Relaxed crystal structures

AgTa3V2O13 (C2), relaxed in r2SCAN+rVV10:
{"group": "C2", "cell": {"a": 10.788, "b": 6.349, "c": 7.644, "beta": 118.03}, "sites": [["Ag", "2b", 0, 0.5009, 0.5], ["Ta", "2a", 0, 0.3435, 0], ["Ta", "4c", 0.1781, 0.8205, 0.0005], ["V", "4c", 0.2886, 0.4998, 0.367], ["O", "2a", 0, 0.7718, 0], ["O", "4c", 0.1234, 0.1202, 0.0012], ["O", "4c", 0.1564, 0.5002, 0.973], ["O", "4c", 0.3656, 0.5011, 0.6013], ["O", "4c", 0.1103, 0.4257, 0.2812], ["O", "4c", 0.3001, 0.7569, 0.2833], ["O", "4c", 0.372, 0.3129, 0.2837]]}

AgTa3V2O13 (C2), relaxed in r2SCAN+rVV10:
{"group": "C2", "cell": {"a": 11.043, "b": 6.209, "c": 7.685, "beta": 118.67}, "sites": [["Ag", "2a", 0, 0, 0], ["Ta", "2b", 0, 0.8663, 0.5], ["Ta", "4c", 0.1734, 0.3309, 0.4994], ["V", "4c", 0.2105, 0.5016, 0.1331], ["O", "2b", 0, 0.2479, 0.5], ["O", "4c", 0.1141, 0.6201, 0.4982], ["O", "4c", 0.1145, 0.931, 0.7853], ["O", "4c", 0.1293, 0.3136, 0.2188], ["O", "4c", 0.1306, 0.4994, 0.8986], ["O", "4c", 0.159, 0.0011, 0.4733], ["O", "4c", 0.202, 0.7648, 0.218]]}

AgAl3V2O10 (R-3m), relaxed in r2SCAN+rVV10:
{"group": "R-3m", "cell": {"a": 5.609, "c": 19.884}, "sites": [["Ag", "3b", 0, 0, 0.5], ["Al", "9e", 0.5, 0, 0], ["V", "6c", 0, 0, 0.084], ["O", "6c", 0, 0, 0.164], ["O", "6c", 0, 0, 0.3808], ["O", "18h", 0.8299, 0.1701, 0.0528]]}

AgRh3V2O10 (R-3m), relaxed in r2SCAN+rVV10:
{"group": "R-3m", "cell": {"a": 5.925, "c": 19.725}, "sites": [["Ag", "3b", 0, 0, 0.5], ["Rh", "9e", 0.5, 0, 0], ["V", "6c", 0, 0, 0.0836], ["O", "6c", 0, 0, 0.1642], ["O", "6c", 0, 0, 0.3884], ["O", "18h", 0.8343, 0.1657, 0.0552]]}

AgGa3V2O10 (R-3m), relaxed in r2SCAN+rVV10:
{"group": "R-3m", "cell": {"a": 5.779, "c": 19.925}, "sites": [["Ag", "3b", 0, 0, 0.5], ["Ga", "9e", 0.5, 0, 0], ["V", "6c", 0, 0, 0.0849], ["O", "6c", 0, 0, 0.1647], ["O", "6c", 0, 0, 0.3833], ["O", "18h", 0.8334, 0.1666, 0.0549]]}

AgTa3V2O13 (R-3c), relaxed in r2SCAN+rVV10:
{"group": "R-3c", "cell": {"a": 6.292, "c": 40.107}, "sites": [["Ag", "6b", 0, 0, 0], ["Ta", "18e", 0.3519, 0, 0.25], ["V", "12c", 0, 0, 0.3548], ["O", "18e", 0.7607, 0, 0.25], ["O", "12c", 0, 0, 0.3154], ["O", "12c", 0, 0, 0.4213], ["O", "36f", 0.036, 0.4449, 0.2976]]}

AgTa3V2O13 (R-3c), relaxed in r2SCAN:
{"group": "R-3c", "cell": {"a": 6.305, "c": 41.011}, "sites": [["Ag", "6b", 0, 0, 0], ["Ta", "18e", 0.3515, 0, 0.25], ["V", "12c", 0, 0, 0.3562], ["O", "18e", 0.7617, 0, 0.25], ["O", "12c", 0, 0, 0.3177], ["O", "12c", 0, 0, 0.4211], ["O", "36f", 0.0364, 0.4442, 0.2966]]}

AgUVO6 (P21/c), relaxed in r2SCAN+rVV10:
{"group": "P2_1/a", "cell": {"a": 10.361, "b": 8.33, "c": 5.814, "beta": 99.28}, "sites": [["Ag", "4e", 0.3316, 0.2798, 0.5408], ["U", "4e", 0.3173, 0.9777, 0.0177], ["V", "4e", 0.042, 0.1497, 0.1378], ["O", "4e", 0.1019, 0.9351, 0.0671], ["O", "4e", 0.2123, 0.2084, 0.1338], ["O", "4e", 0.9918, 0.348, 0.0468], ["O", "4e", 0.0121, 0.141, 0.3999], ["O", "4e", 0.3597, 0.9115, 0.3148], ["O", "4e", 0.2699, 0.0466, 0.7188]]}

AgTa3V2O13 (R-3c), relaxed in PBEsol:
{"group": "R-3c", "cell": {"a": 6.292, "c": 40.653}, "sites": [["Ag", "6b", 0, 0, 0], ["Ta", "18e", 0.3527, 0, 0.25], ["V", "12c", 0, 0, 0.3561], ["O", "18e", 0.7611, 0, 0.25], ["O", "12c", 0, 0, 0.3172], ["O", "12c", 0, 0, 0.4209], ["O", "36f", 0.0336, 0.4442, 0.297]]}

AgTa3V2O13 (Cm), relaxed in r2SCAN+rVV10:
{"group": "Cm", "cell": {"a": 15.252, "b": 5.55, "c": 6.803, "beta": 96.95}, "sites": [["Ag", "2a", 0.6444, 0, 0.8834], ["Ta", "2a", -0.002, 0, 0.0025], ["Ta", "2a", 0.5955, 0, 0.3469], ["Ta", "2a", 0.4041, 0, 0.653], ["V", "2a", 0.1796, 0, 0.6873], ["V", "2a", 0.823, 0, 0.3177], ["O", "2a", 0.1174, 0, 0.8794], ["O", "2a", 0.8914, 0, 0.1299], ["O", "4b", 0.1562, 0.2584, 0.5566], ["O", "4b", 0.8423, 0.2472, 0.4583], ["O", "4b", 0.0564, 0.2473, 0.1765], ["O", "4b", 0.9558, 0.2501, 0.8155], ["O", "2a", 0.7131, 0, 0.2175], ["O", "2a", 0.2899, 0, 0.7752], ["O", "2a", 0.4969, 0, 0.4876]]}

AgTa3V2O13 (P1), relaxed in r2SCAN+rVV10:
{"group": "P1", "cell": {"a": 7.981, "b": 5.432, "c": 6.755, "alpha": 90.65, "beta": 97.04, "gamma": 71.55}, "sites": [["Ag", "1a", 0.3174, 0.3792, 0.8887], ["Ta", "1a", 0.997, 0.0041, 0.0025], ["Ta", "1a", 0.1906, 0.4116, 0.344], ["Ta", "1a", 0.8082, 0.5921, 0.6573], ["V", "1a", 0.3581, 0.8538, 0.6775], ["V", "1a", 0.6481, 0.1445, 0.3244], ["O", "1a", 0.2269, 0.8688, 0.8628], ["O", "1a", 0.7876, 0.1033, 0.1394], ["O", "1a", 0.33, 0.1668, 0.5935], ["O", "1a", 0.3005, 0.6707, 0.4966], ["O", "1a", 0.6635, 0.856, 0.4265], ["O", "1a", 0.7052, 0.3323, 0.5017], ["O", "1a", 0.1339, 0.1365, 0.213], ["O", "1a", 0.0947, 0.6568, 0.1341], ["O", "1a", 0.8757, 0.8591, 0.7886], ["O", "1a", 0.9362, 0.3291, 0.8506], ["O", "1a", 0.4302, 0.2952, 0.2216], ["O", "1a", 0.5748, 0.7005, 0.7753], ["O", "1a", 0.9955, 0.5135, 0.4908]]}

KV3O8 (P21/m), relaxed in r2SCAN+rVV10:
{"group": "P2_1/m", "cell": {"a": 4.961, "b": 8.273, "c": 7.534, "beta": 97.08}, "sites": [["K", "2e", 0.5459, 0.75, 0.9311], ["V", "2e", 0.43, 0.25, 0.5812], ["V", "4f", 0.9422, 0.0523, 0.6921], ["O", "2e", 0.6303, 0.25, 0.4314], ["O", "2e", 0.0895, 0.25, 0.7684], ["O", "4f", 0.0739, 0.9283, 0.8391], ["O", "4f", 0.6159, 0.097, 0.7436], ["O", "4f", 0.187, 0.0867, 0.507]]}

NaV3O8 (P21/m), relaxed in r2SCAN+rVV10:
{"group": "P2_1/m", "cell": {"a": 4.993, "b": 8.545, "c": 7.339, "beta": 104.18}, "sites": [["Na", "2e", 0.4548, 0.75, 0.9702], ["V", "2e", 0.4311, 0.25, 0.5594], ["V", "4f", 0.9792, 0.058, 0.6988], ["O", "2e", 0.571, 0.25, 0.3869], ["O", "2e", 0.139, 0.25, 0.7789], ["O", "4f", 0.1357, 0.9422, 0.8598], ["O", "4f", 0.6557, 0.1061, 0.7309], ["O", "4f", 0.1737, 0.0907, 0.5012]]}
